Relaxed structures from a DFT study of rutile TiO2 with 2 Al for Ti and 1 O vacancy in 8 formula units; lowest arrangement found, (001) film at +1% biaxial strain

They can include metastable forms, forms that only their symmetry keeps from distorting, and reference structures, such as a clean host or a free molecule. Many lattices were held, and may come from another functional. Learned potentials proposed many of the starting structures, and made any amorphous part.

A crystal, started in the rutile structure (Al2Ti6O15), relaxed in PBEsol while clamped as a (001) film:
{"group": "Cm", "cell": {"a": 13.39, "b": 6.388, "c": 6.605, "beta": 118.94}, "sites": [["Al", "2a", 0.3746, 0.5, 0.3664], ["Al", "2a", 0.4024, 0, 0.9191], ["O", "2a", 0.0026, 0, 0.306], ["O", "2a", 0.0033, 0.5, 0.8053], ["O", "2a", 0.0145, 0.5, 0.2125], ["O", "2a", 0.2591, 0.5, 0.055], ["O", "2a", 0.2593, 0.5, 0.4492], ["O", "2a", 0.2619, 0, 0.9057], ["O", "2a", 0.4961, 0.5, 0.6871], ["O", "4b", 0.1326, 0.2997, 0.6279], ["O", "4b", 0.1374, 0.1906, 0.1264], ["O", "4b", 0.3763, 0.1951, 0.3677], ["O", "4b", 0.3851, 0.298, 0.8788], ["Ti", "2a", 0.002, 0.5, 0.5262], ["Ti", "2a", 0.0049, 0, 0.018], ["Ti", "2a", 0.1082, 0, 0.6236], ["Ti", "2a", 0.1385, 0.5, 0.1609], ["Ti", "2a", 0.258, 0.5, 0.7716], ["Ti", "2a", 0.2594, 0, 0.1812]]}

A crystal, started in the rutile structure (Al2Ti6O15), relaxed in r2SCAN+rVV10 while clamped as a (001) film:
{"group": "Cm", "cell": {"a": 13.391, "b": 6.379, "c": 6.573, "beta": 118.74}, "sites": [["Al", "2a", 0.3746, 0.5, 0.3672], ["Al", "2a", 0.4022, 0, 0.9183], ["O", "2a", 0.0012, 0, 0.3049], ["O", "2a", 0.0039, 0.5, 0.8065], ["O", "2a", 0.0134, 0.5, 0.2114], ["O", "2a", 0.2594, 0.5, 0.056], ["O", "2a", 0.2595, 0.5, 0.4496], ["O", "2a", 0.2624, 0, 0.9069], ["O", "2a", 0.4964, 0.5, 0.6869], ["O", "4b", 0.1327, 0.2993, 0.627], ["O", "4b", 0.1372, 0.1905, 0.1277], ["O", "4b", 0.3763, 0.1957, 0.3694], ["O", "4b", 0.3848, 0.297, 0.8777], ["Ti", "2a", 0.0022, 0.5, 0.525], ["Ti", "2a", 0.0047, 0, 0.0172], ["Ti", "2a", 0.1087, 0, 0.6227], ["Ti", "2a", 0.1384, 0.5, 0.1599], ["Ti", "2a", 0.2586, 0.5, 0.7701], ["Ti", "2a", 0.2598, 0, 0.1833]]}

A crystal, started in the rutile structure (Al2Ti6O15), relaxed in LDA while clamped as a (001) film:
{"group": "Cm", "cell": {"a": 13.285, "b": 6.338, "c": 6.528, "beta": 118.87}, "sites": [["Al", "2a", 0.3744, 0.5, 0.3671], ["Al", "2a", 0.4023, 0, 0.9184], ["O", "2a", 0.0018, 0, 0.3054], ["O", "2a", 0.005, 0.5, 0.8078], ["O", "2a", 0.0143, 0.5, 0.2141], ["O", "2a", 0.2586, 0.5, 0.0548], ["O", "2a", 0.259, 0.5, 0.4507], ["O", "2a", 0.2618, 0, 0.9058], ["O", "2a", 0.4958, 0.5, 0.6886], ["O", "4b", 0.1326, 0.2992, 0.6274], ["O", "4b", 0.1373, 0.1907, 0.1273], ["O", "4b", 0.3763, 0.1956, 0.3688], ["O", "4b", 0.3848, 0.2973, 0.8781], ["Ti", "2a", 0.0027, 0.5, 0.5238], ["Ti", "2a", 0.0052, 0, 0.0172], ["Ti", "2a", 0.1083, 0, 0.6239], ["Ti", "2a", 0.1382, 0.5, 0.1574], ["Ti", "2a", 0.2585, 0.5, 0.7682], ["Ti", "2a", 0.2595, 0, 0.1828]]}
